Relaxed structures from a DFT study of interstitial He at the intrinsic stacking fault on (111) in GaSb (F-43m)

They can include metastable forms and reference structures, such as a clean host or a free molecule. Learned potentials proposed many of the starting structures, and made any amorphous part.

A guest at one site (Ga96HeSb96), relaxed in r2SCAN:
193
Lattice="13.009 -7.5107 0 0 15.0215 0 0 0 28.3559" pbc="T T T"
He 2.167 1.252 1.753
Sb 10.841 -3.756 2.64
Sb 8.682 -0.002 2.638
Sb 13.005 0.01 2.638
Sb 10.833 3.748 2.638
Sb 6.502 3.755 2.64
Sb 4.339 7.521 2.638
Sb 8.662 7.509 2.638
Sb 2.167 11.268 2.64
Sb 6.511 11.258 2.638
Sb 4.383 -0.027 2.658
Sb 2.168 3.809 2.658
Sb 12.962 7.484 2.658
Ga 2.168 -1.25 3.523
Ga 6.54 -1.272 3.539
Ga 10.847 -1.253 3.525
Ga 0.001 2.503 3.523
Ga 4.335 2.503 3.524
Ga 8.668 2.499 3.525
Ga 13.007 2.51 3.525
Ga 10.805 6.239 3.539
Ga 2.168 6.3 3.539
Ga 6.498 6.258 3.525
Ga 4.338 10.021 3.525
Ga 8.677 10.01 3.525
Sb 8.672 -5.008 6.18
Sb 13.007 -5.006 6.179
Sb 2.167 -1.253 6.179
Sb 6.51 -1.255 6.19
Sb 10.841 -1.252 6.18
Sb 4.337 2.504 6.179
Sb 8.671 2.503 6.18
Sb 13.007 2.505 6.18
Sb 2.167 6.266 6.19
Sb 6.502 6.259 6.18
Sb 10.834 6.256 6.19
Sb 4.336 10.016 6.18
Ga 10.841 -6.258 7.065
Ga 4.336 -2.503 7.065
Ga 8.678 -2.506 7.069
Ga 2.168 1.252 7.062
Ga 6.504 1.253 7.065
Ga 10.84 1.252 7.064
Ga 0 5.007 7.065
Ga 4.336 5.007 7.065
Ga 8.667 5.005 7.069
Ga 2.168 8.769 7.069
Ga 6.504 8.763 7.064
Ga 0 12.518 7.065
Sb 10.84 -6.26 9.718
Sb 4.336 -2.503 9.718
Sb 8.674 -2.505 9.721
Sb 2.167 1.252 9.716
Sb 6.504 1.251 9.718
Sb 10.84 1.252 9.717
Sb -0.001 5.007 9.718
Sb 4.335 5.007 9.718
Sb 8.669 5.006 9.721
Sb 13.007 5.007 9.718
Sb 2.167 8.765 9.721
Sb 6.503 8.763 9.717
Ga 6.504 -3.755 10.605
Ga 10.842 -3.756 10.608
Ga 0 0.001 10.605
Ga 4.335 0.001 10.605
Ga 8.673 0 10.606
Ga 2.168 3.755 10.605
Ga 6.502 3.755 10.608
Ga 10.84 3.755 10.605
Ga -0.001 7.511 10.606
Ga 4.336 7.511 10.606
Ga 8.672 7.511 10.605
Ga 2.168 11.269 10.608
Sb 13.008 -7.511 13.275
Sb 6.503 -3.756 13.275
Sb 10.84 -3.756 13.277
Sb 4.335 0 13.275
Sb 8.671 0 13.275
Sb 13.007 0 13.275
Sb 2.167 3.755 13.275
Sb 6.502 3.755 13.277
Sb 10.839 3.755 13.275
Sb 4.335 7.511 13.275
Sb 8.671 7.511 13.275
Sb 2.167 11.266 13.276
Ga 4.335 -2.504 14.167
Ga 8.67 -2.504 14.166
Ga 13.007 -2.504 14.167
Ga 2.166 1.251 14.167
Ga 6.502 1.251 14.167
Ga 10.839 1.251 14.168
Ga 4.334 5.007 14.167
Ga 8.671 5.007 14.166
Ga 13.006 5.007 14.167
Ga 2.166 8.762 14.166
Ga 6.502 8.762 14.168
Ga 10.839 8.761 14.167
Sb 10.84 -6.258 16.835
Sb 4.336 -2.503 16.835
Sb 8.671 -2.502 16.834
Sb 2.168 1.252 16.835
Sb 6.505 1.252 16.835
Sb 10.841 1.252 16.836
Sb 0 5.008 16.835
Sb 4.336 5.008 16.835
Sb 8.674 5.008 16.834
Sb 2.168 8.762 16.834
Sb 6.504 8.763 16.836
Sb 0 12.518 16.835
Ga 6.505 -3.755 17.723
Ga 10.84 -3.754 17.721
Ga 0 0.001 17.722
Ga 4.337 0.001 17.722
Ga 8.673 0.001 17.723
Ga 2.169 3.756 17.723
Ga 6.506 3.757 17.721
Ga 10.841 3.756 17.723
Ga 0 7.511 17.724
Ga 4.337 7.511 17.724
Ga 8.673 7.512 17.723
Ga 2.169 11.265 17.72
Sb 13.008 -7.511 20.374
Sb 6.503 -3.755 20.376
Sb 10.837 -3.754 20.372
Sb 4.336 0 20.374
Sb 8.672 0 20.376
Sb 2.167 3.756 20.375
Sb 6.507 3.757 20.372
Sb 10.84 3.755 20.376
Sb -0.001 7.51 20.376
Sb 4.336 7.51 20.376
Sb 8.672 7.511 20.376
Sb 2.167 11.263 20.372
Ga 8.672 -5.007 21.259
Ga 13.005 -5.005 21.252
Ga 6.504 -1.252 21.259
Ga 10.84 -1.251 21.259
Ga 4.339 2.506 21.252
Ga 8.673 2.504 21.259
Ga 2.168 6.259 21.26
Ga 6.505 6.26 21.259
Ga 10.84 6.259 21.259
Ga 0 10.014 21.259
Ga 4.336 10.014 21.259
Ga 2.168 13.766 21.252
Sb 8.671 -5.007 23.914
Sb 13.001 -5.003 23.905
Sb 6.504 -1.252 23.914
Sb 10.84 -1.252 23.914
Sb 4.342 2.507 23.905
Sb 8.672 2.504 23.914
Sb 2.167 6.259 23.915
Sb 6.504 6.259 23.914
Sb 10.84 6.259 23.914
Sb -0.001 10.014 23.914
Sb 4.335 10.014 23.914
Sb 2.167 13.762 23.905
Ga 10.839 -6.259 24.799
Ga 4.337 -2.504 24.799
Ga 8.672 -2.503 24.8
Ga 2.168 1.252 24.754
Ga 6.506 1.252 24.799
Ga 10.84 1.252 24.799
Ga -0.001 5.009 24.799
Ga 4.336 5.009 24.799
Ga 8.672 5.007 24.8
Ga 2.168 8.763 24.8
Ga 6.504 8.763 24.799
Ga -0.001 12.517 24.799
Sb 2.168 1.252 27.397
Sb 4.337 -2.503 27.454
Sb 8.674 -2.505 27.455
Sb 6.504 1.25 27.454
Sb 10.84 1.252 27.454
Sb 0 5.008 27.454
Sb 4.335 5.008 27.454
Sb 8.67 5.006 27.455
Sb 13.007 5.008 27.454
Sb 2.167 8.765 27.455
Sb 6.504 8.763 27.454
Sb 10.84 8.761 27.454
Ga 6.505 -3.755 28.337
Ga 10.842 -3.756 28.34
Ga 0 0 28.339
Ga 4.336 0 28.339
Ga 8.673 -0.001 28.338
Ga 2.168 3.755 28.339
Ga 6.502 3.754 28.34
Ga 10.839 3.756 28.337
Ga 0 7.512 28.337
Ga 4.335 7.512 28.338
Ga 8.672 7.51 28.337
Ga 2.168 11.268 28.339

A guest at one site (Ga96HeSb96), relaxed in r2SCAN:
193
Lattice="13.009 -7.5107 0 0 15.0215 0 0 0 28.3559" pbc="T T T"
Ga 4.336 0 0.025
Sb 6.505 -3.757 2.64
Sb 10.84 -3.756 2.638
Sb 8.674 -0.001 2.641
Sb 2.167 3.756 2.641
Sb 6.504 3.756 2.641
Sb 10.84 3.755 2.638
Sb -0.001 7.51 2.639
Sb 4.336 7.51 2.638
Sb 8.672 7.51 2.639
Sb 13.007 7.51 2.641
Sb 2.166 11.264 2.64
Sb 4.336 -0.001 2.667
Ga 8.674 -5.008 3.524
Ga 6.51 -1.255 3.53
Ga 10.842 -1.253 3.524
Ga 0 2.503 3.524
Ga 4.336 2.51 3.53
Ga 8.673 2.503 3.524
Ga 13.008 2.503 3.525
Ga 2.168 6.26 3.525
Ga 6.504 6.26 3.525
Ga 10.84 6.258 3.525
Ga 4.336 10.014 3.524
Ga 2.162 13.766 3.53
Sb 8.673 -5.008 6.179
Sb 6.506 -1.254 6.184
Sb 10.841 -1.253 6.18
Sb -0.001 2.503 6.179
Sb 4.336 2.505 6.184
Sb 8.672 2.503 6.179
Sb 13.008 2.503 6.18
Sb 2.168 6.259 6.18
Sb 6.504 6.259 6.18
Sb 10.839 6.258 6.18
Sb 4.336 10.013 6.179
Sb 2.165 13.768 6.184
Ga 10.841 -6.26 7.063
Ga 4.336 -2.505 7.063
Ga 8.675 -2.505 7.065
Ga 2.167 1.252 7.064
Ga 6.505 1.252 7.063
Ga 10.84 1.251 7.063
Ga 0 5.007 7.063
Ga 4.336 5.009 7.066
Ga 8.672 5.007 7.063
Ga 13.007 5.006 7.065
Ga 2.168 8.763 7.063
Ga 6.504 8.763 7.063
Sb 10.84 -6.26 9.716
Sb 4.336 -2.504 9.716
Sb 8.673 -2.505 9.718
Sb 2.167 1.251 9.717
Sb 6.504 1.251 9.717
Sb 10.84 1.251 9.716
Sb -0.001 5.006 9.716
Sb 4.336 5.007 9.718
Sb 8.672 5.006 9.716
Sb 13.007 5.006 9.718
Sb 2.167 8.762 9.716
Sb 6.504 8.762 9.716
Ga 6.504 -3.756 10.604
Ga 10.841 -3.756 10.605
Ga 0 0 10.605
Ga 4.336 0 10.604
Ga 8.672 0 10.604
Ga 2.168 3.755 10.605
Ga 6.504 3.755 10.605
Ga 10.84 3.754 10.605
Ga 0 7.51 10.604
Ga 4.336 7.511 10.605
Ga 8.672 7.51 10.604
Ga 2.168 11.266 10.604
Sb 10.84 -3.756 13.274
Sb -0.001 -0.001 13.274
Sb 4.335 -0.001 13.274
Sb 8.672 -0.001 13.274
Sb 2.167 3.754 13.274
Sb 6.504 3.754 13.274
Sb 10.84 3.754 13.274
Sb -0.001 7.51 13.273
Sb 4.335 7.51 13.274
Sb 8.672 7.51 13.273
Sb 2.168 11.265 13.274
Sb 6.503 11.265 13.274
Ga 8.671 -2.505 14.165
Ga 13.007 -2.505 14.166
Ga 2.167 1.25 14.166
Ga 6.503 1.25 14.166
Ga 10.839 1.25 14.166
Ga 4.335 5.006 14.165
Ga 8.671 5.006 14.166
Ga 13.008 5.006 14.165
Ga 2.166 8.761 14.166
Ga 6.503 8.761 14.166
Ga 10.839 8.761 14.166
Ga 4.335 12.517 14.166
Sb 10.841 -6.259 16.834
Sb 4.337 -2.503 16.835
Sb 8.672 -2.503 16.833
Sb 2.169 1.252 16.835
Sb 6.505 1.252 16.835
Sb 10.842 1.252 16.834
Sb 0 5.008 16.834
Sb 4.337 5.006 16.833
Sb 8.674 5.007 16.834
Sb 2.169 8.762 16.834
Sb 6.505 8.762 16.834
Sb 0.002 12.519 16.833
Ga 6.505 -3.756 17.721
Ga 10.84 -3.754 17.72
Ga 0.001 0.001 17.721
Ga 4.337 0 17.725
Ga 8.674 0.001 17.721
Ga 2.168 3.756 17.721
Ga 6.506 3.756 17.721
Ga 10.844 3.757 17.72
Ga 0.001 7.511 17.722
Ga 4.337 7.509 17.72
Ga 8.674 7.511 17.722
Ga 2.17 11.266 17.721
Sb 6.504 -3.757 20.373
Sb 10.837 -3.754 20.372
Sb -0.001 0 20.373
Sb 4.336 0 20.378
Sb 8.673 0 20.373
Sb 2.167 3.755 20.373
Sb 6.505 3.755 20.373
Sb 10.844 3.757 20.372
Sb 0 7.51 20.375
Sb 4.336 7.506 20.372
Sb 8.672 7.51 20.375
Sb 2.168 11.265 20.373
Ga 8.672 -5.008 21.259
Ga 13.005 -5.005 21.251
Ga 6.507 -1.253 21.258
Ga 10.841 -1.251 21.259
Ga 4.337 2.506 21.258
Ga 8.677 2.506 21.251
Ga 2.168 6.258 21.259
Ga 6.506 6.258 21.259
Ga 10.841 6.26 21.259
Ga 0.001 10.014 21.259
Ga 4.337 10.01 21.251
Ga 2.166 13.768 21.258
Sb 12.986 -4.995 23.905
Sb 6.51 -1.256 23.909
Sb 10.839 -1.249 23.914
Sb 4.336 2.51 23.91
Sb 8.694 2.516 23.905
Sb 2.166 6.256 23.914
Sb 6.506 6.256 23.914
Sb 10.842 6.261 23.914
Sb 0.003 10.014 23.914
Sb 4.336 9.988 23.905
Sb 8.669 10.014 23.914
Sb 2.162 13.766 23.91
Ga 8.674 -2.504 24.798
Ga 13.006 -2.498 24.801
Ga 2.135 1.271 24.786
Ga 6.537 1.27 24.786
Ga 10.848 1.252 24.801
Ga 4.337 5.008 24.798
Ga 8.676 5.013 24.801
Ga 2.165 8.756 24.801
Ga 6.508 8.756 24.801
Ga 10.833 8.762 24.801
Ga -0.001 12.517 24.798
Ga 4.337 12.48 24.786
He 4.336 0 25.685
Sb 10.838 -6.258 27.456
Sb 8.67 -2.503 27.455
Sb 13.007 -2.503 27.456
Sb 2.161 1.255 27.46
Sb 6.51 1.255 27.46
Sb 10.842 1.252 27.456
Sb 4.336 5.004 27.455
Sb 8.674 5.008 27.456
Sb 2.168 8.76 27.456
Sb 6.504 8.76 27.456
Sb 0.002 12.519 27.455
Sb 4.336 12.51 27.46
Ga 13.007 -7.509 28.342
Ga 10.838 -3.754 28.339
Ga 8.675 0.002 28.342
Ga 2.165 3.756 28.342
Ga 6.507 3.756 28.342
Ga 10.844 3.757 28.339
Ga 0 7.511 28.34
Ga 4.336 7.507 28.339
Ga 8.672 7.51 28.34
Ga 2.169 11.263 28.341
Ga 6.503 11.263 28.341
